Relaxed crystal structures

Co(CN)3 (Fm-3m), relaxed in r2SCAN+rVV10:
{"group": "Fm-3m", "cell": {"a": 9.767}, "sites": [["Co", "4a", 0, 0, 0], ["Co", "4b", 0.5, 0.5, 0.5], ["C", "24e", 0.191, 0, 0], ["N", "24e", 0.309, 0, 0]]}

CsFe(CN)3 (Fm-3m), relaxed in r2SCAN+rVV10:
{"group": "Fm-3m", "cell": {"a": 9.938}, "sites": [["Fe", "4a", 0, 0, 0], ["Fe", "4b", 0.5, 0.5, 0.5], ["Cs", "8c", 0.25, 0.25, 0.25], ["C", "24e", 0.1897, 0, 0], ["N", "24e", 0.3073, 0, 0]]}

CsFe(CN)3 (Fm-3m), relaxed in r2SCAN+rVV10:
{"group": "Fm-3m", "cell": {"a": 10.286}, "sites": [["Fe", "4a", 0, 0, 0], ["Fe", "4b", 0.5, 0.5, 0.5], ["Cs", "8c", 0.25, 0.25, 0.25], ["C", "24e", 0.182, 0, 0], ["N", "24e", 0.2957, 0, 0]]}

Al(CN)3 (Fm-3m), relaxed in r2SCAN+rVV10:
{"group": "Fm-3m", "cell": {"a": 10.379}, "sites": [["Al", "4a", 0, 0, 0], ["Al", "4b", 0.5, 0.5, 0.5], ["C", "24e", 0.2002, 0, 0], ["N", "24e", 0.3114, 0, 0]]}

La(CN)3 (Fm-3m), relaxed in r2SCAN+rVV10:
{"group": "Fm-3m", "cell": {"a": 12.79}, "sites": [["La", "4a", 0, 0, 0], ["La", "4b", 0.5, 0.5, 0.5], ["C", "24e", 0.2108, 0, 0], ["N", "24e", 0.3017, 0, 0]]}

UN2 (Fm-3m), no spin, relaxed in r2SCAN+rVV10:
{"group": "Fm-3m", "cell": {"a": 5.252}, "sites": [["U", "4a", 0, 0, 0], ["N", "8c", 0.25, 0.25, 0.25]]}

CsCa(CN)3 (Fm-3m), relaxed in r2SCAN+rVV10:
{"group": "Fm-3m", "cell": {"a": 12.167}, "sites": [["Ca", "4a", 0, 0, 0], ["Ca", "4b", 0.5, 0.5, 0.5], ["Cs", "8c", 0.25, 0.25, 0.25], ["C", "24e", 0.2077, 0, 0], ["N", "24e", 0.3033, 0, 0]]}
